Relaxed structures from a DFT study of interstitial O at the asymmetric 22° grain boundary (10 -9 -1 7)/(5 -11 6 7) in hcp Ru

They can include metastable forms and reference structures, such as a clean host or a free molecule. Learned potentials proposed many of the starting structures, and made any amorphous part.

The boundary with its guests taken out again (Ru270), relaxed in r2SCAN:
270
Lattice="8.3278 0 0.0076 3.4715 14.2352 0.0103 1.3992 -1.9881 31.2837" pbc="T T T"
Ru 4.681 6.59 0.105
Ru 4.902 9.229 0.149
Ru 2.498 8.155 0.325
Ru 2.722 10.799 0.386
Ru 8.652 9.708 0.542
Ru 8.856 12.342 0.572
Ru 6.449 11.281 0.784
Ru 6.651 13.903 0.83
Ru 0.972 1.233 1.042
Ru 4.24 12.847 1.047
Ru 6.912 0.148 1.216
Ru 7.129 2.787 1.26
Ru 4.727 1.708 1.465
Ru 4.9 4.343 1.459
Ru 2.488 3.287 1.694
Ru 2.72 5.931 1.748
Ru 8.645 4.856 1.928
Ru 8.853 7.508 1.958
Ru 6.439 6.407 2.09
Ru 6.674 9.027 2.146
Ru 4.268 7.975 2.383
Ru 4.478 10.62 2.451
Ru 10.39 9.555 2.644
Ru 10.613 12.197 2.704
Ru 8.22 11.055 2.781
Ru 8.444 13.719 2.846
Ru 2.717 1.058 3.101
Ru 6.016 12.667 3.079
Ru 0.333 -0.007 3.368
Ru 8.89 2.614 3.383
Ru 6.634 4.198 3.442
Ru 6.483 1.521 3.523
Ru 4.249 3.1 3.685
Ru 4.501 5.707 3.734
Ru 2.106 4.675 3.992
Ru 2.268 7.334 4.007
Ru 8.156 6.257 4.136
Ru 6.029 7.738 4.342
Ru 8.413 8.885 4.295
Ru 6.237 10.38 4.356
Ru 3.789 9.397 4.665
Ru 4.045 12.03 4.762
Ru 7.842 12.388 4.937
Ru 9.976 10.993 4.999
Ru 4.469 0.84 5.066
Ru 10.216 13.601 5.158
Ru 2.106 -0.183 5.367
Ru 2.287 2.392 5.39
Ru 8.348 4.075 5.456
Ru 6.066 2.937 5.593
Ru 4.011 7.103 5.895
Ru 3.866 4.386 5.955
Ru 8.283 1.383 6.107
Ru 6.216 5.503 6.096
Ru 9.678 6.341 6.22
Ru 10.166 8.909 6.433
Ru 5.681 9.032 6.489
Ru 5.964 11.707 6.561
Ru 7.805 8.038 6.882
Ru 3.519 10.833 7.018
Ru 7.968 13.449 7.083
Ru 1.591 4.067 7.288
Ru 4.089 13.366 7.349
Ru 5.098 1.702 7.434
Ru 8.264 10.805 7.534
Ru 2.588 0.917 7.831
Ru 7.245 3.377 7.806
Ru 3.331 5.825 7.916
Ru 3.851 8.447 8.134
Ru 10.133 12.565 8.144
Ru 7.9 5.841 8.184
Ru 7.351 0.893 8.62
Ru 3.536 3.295 8.555
Ru 5.829 10.182 8.636
Ru 9.763 7.561 8.664
Ru 5.532 5.042 8.876
Ru 6.437 12.686 8.944
Ru 10.395 10.096 9.056
Ru 9.368 2.568 9.244
Ru 6.083 7.609 9.282
Ru 4.974 0.096 9.468
Ru 4.036 11.797 9.576
Ru 9.999 5.129 9.703
Ru 8.035 9.286 9.768
Ru 5.675 2.606 9.882
Ru 1.239 0.093 9.986
Ru 3.686 6.82 10.179
Ru 8.637 11.804 10.194
Ru 7.626 4.273 10.336
Ru 4.294 9.332 10.55
Ru 3.24 1.747 10.577
Ru 8.248 6.817 10.696
Ru 10.62 13.492 10.701
Ru 3.897 4.281 10.961
Ru 6.26 11.029 11.021
Ru 7.818 1.776 11.183
Ru 10.22 8.495 11.205
Ru 3.445 -0.697 11.434
Ru 5.86 5.993 11.41
Ru 10.852 11.025 11.6
Ru 9.804 3.474 11.687
Ru 6.488 8.508 11.816
Ru 5.421 0.977 11.941
Ru 10.454 6.018 12.134
Ru 4.496 12.711 12.116
Ru 6.077 3.516 12.345
Ru 8.447 10.2 12.308
Ru 1.678 0.981 12.55
Ru 4.095 7.716 12.626
Ru 9.11 12.723 12.748
Ru 8.045 5.202 12.826
Ru 3.664 2.688 13.049
Ru 4.729 10.244 13.02
Ru 8.688 7.732 13.222
Ru 7.609 0.18 13.262
Ru 4.321 5.219 13.465
Ru 6.702 11.924 13.509
Ru 8.267 2.711 13.689
Ru 10.651 9.419 13.715
Ru 3.888 0.212 13.934
Ru 6.288 6.912 13.938
Ru 11.301 11.94 14.131
Ru 10.238 4.406 14.193
Ru 5.861 1.905 14.423
Ru 6.93 9.439 14.351
Ru 1.478 -0.607 14.635
Ru 10.88 6.942 14.607
Ru 6.511 4.433 14.838
Ru 8.899 11.13 14.847
Ru 2.136 1.922 15.057
Ru 4.523 8.628 15.093
Ru 6.079 -0.58 15.275
Ru 8.475 6.119 15.319
Ru 5.176 11.155 15.515
Ru 4.108 3.613 15.558
Ru 9.12 8.649 15.725
Ru 8.051 1.108 15.769
Ru 4.752 6.144 15.964
Ru 7.148 12.842 16.008
Ru 8.704 3.635 16.19
Ru 11.091 10.341 16.227
Ru 4.328 1.133 16.436
Ru 6.716 7.829 16.446
Ru 11.75 12.87 16.649
Ru 2.347 5.321 16.676
Ru 6.297 2.824 16.932
Ru 7.366 10.358 16.86
Ru 2.989 7.857 17.091
Ru 1.926 0.323 17.152
Ru 6.939 5.35 17.346
Ru 9.339 12.05 17.349
Ru 2.576 2.844 17.568
Ru 4.96 9.551 17.595
Ru 6.525 0.338 17.774
Ru 8.906 7.043 17.819
Ru 5.618 12.082 18.021
Ru 4.539 4.53 18.062
Ru 9.563 9.575 18.235
Ru 8.498 2.018 18.264
Ru 4.117 -0.46 18.536
Ru 5.182 7.061 18.457
Ru 9.132 4.546 18.657
Ru 11.55 11.282 18.734
Ru 7.151 8.747 18.939
Ru 4.78 2.063 18.975
Ru 2.773 6.244 19.149
Ru 8.731 -0.448 19.168
Ru 7.806 11.286 19.342
Ru 6.739 3.754 19.467
Ru 3.423 8.788 19.597
Ru 2.375 1.238 19.684
Ru 9.782 12.96 19.849
Ru 7.367 6.269 19.874
Ru 3.007 3.768 20.078
Ru 5.409 10.487 20.1
Ru 6.967 1.233 20.262
Ru 9.33 7.982 20.322
Ru 2.608 -1.229 20.582
Ru 4.979 5.446 20.587
Ru 8.933 2.93 20.733
Ru 9.987 10.516 20.706
Ru 5.601 7.989 20.947
Ru 4.59 0.459 21.09
Ru 9.541 5.442 21.104
Ru 11.988 12.169 21.297
Ru 7.552 9.656 21.401
Ru 5.193 2.977 21.515
Ru 3.228 7.133 21.581
Ru 9.191 0.466 21.707
Ru 8.254 12.166 21.815
Ru 7.144 4.653 22.002
Ru 3.86 9.695 22.039
Ru 2.832 2.167 22.228
Ru 6.79 -0.423 22.339
Ru 7.695 7.22 22.407
Ru 7.398 2.081 22.647
Ru 3.464 4.702 22.62
Ru 9.691 8.968 22.728
Ru 5.876 11.369 22.663
Ru 3.094 -0.302 23.139
Ru 9.376 3.816 23.149
Ru 5.327 6.421 23.099
Ru 9.896 6.437 23.367
Ru 5.982 8.885 23.477
Ru 10.64 11.345 23.452
Ru 4.963 1.458 23.75
Ru 8.13 10.561 23.85
Ru 9.138 -1.103 23.934
Ru 11.636 8.196 23.996
Ru 5.259 -1.186 24.2
Ru 9.708 1.429 24.265
Ru 5.422 4.224 24.401
Ru 7.263 0.556 24.722
Ru 7.546 3.23 24.795
Ru 3.061 3.354 24.851
Ru 3.549 5.921 25.064
Ru 7.011 6.76 25.187
Ru 4.944 10.88 25.176
Ru 9.361 7.876 25.328
Ru 9.217 5.16 25.388
Ru 7.161 9.325 25.691
Ru 4.879 8.188 25.828
Ru 10.94 9.87 25.894
Ru 11.121 12.446 25.917
Ru 3.011 -1.338 26.126
Ru 8.758 11.423 26.218
Ru 5.386 -0.125 26.347
Ru 3.251 1.269 26.285
Ru 9.182 0.233 26.522
Ru 9.438 2.866 26.619
Ru 6.99 1.882 26.927
Ru 7.198 4.524 26.941
Ru 4.815 3.378 26.988
Ru 5.072 6.005 27.147
Ru 10.959 4.928 27.276
Ru 11.121 7.587 27.292
Ru 8.727 6.556 27.55
Ru 8.978 9.163 27.599
Ru 6.594 8.064 27.842
Ru 6.744 10.742 27.76
Ru 4.337 9.649 27.9
Ru 12.895 12.269 27.915
Ru 7.211 -0.405 28.204
Ru 10.51 11.205 28.183
Ru 4.783 -1.456 28.438
Ru 5.008 1.207 28.502
Ru 2.614 0.066 28.58
Ru 2.837 2.708 28.64
Ru 8.749 1.642 28.833
Ru 8.959 4.287 28.901
Ru 6.553 3.235 29.137
Ru 6.788 5.856 29.193
Ru 4.374 4.754 29.325
Ru 4.582 7.406 29.355
Ru 10.507 6.331 29.535
Ru 10.739 8.976 29.589
Ru 8.327 7.919 29.825
Ru 8.5 10.554 29.819
Ru 6.098 9.475 30.023
Ru 6.315 12.114 30.067
Ru 8.987 -0.584 30.236
Ru 12.255 11.03 30.241
Ru 6.576 -1.64 30.453
Ru 6.778 0.982 30.499
Ru 4.371 -0.079 30.711
Ru 4.575 2.554 30.741
Ru 10.505 1.464 30.897
Ru 10.73 4.108 30.958
Ru 8.325 3.034 31.134
Ru 8.546 5.672 31.178
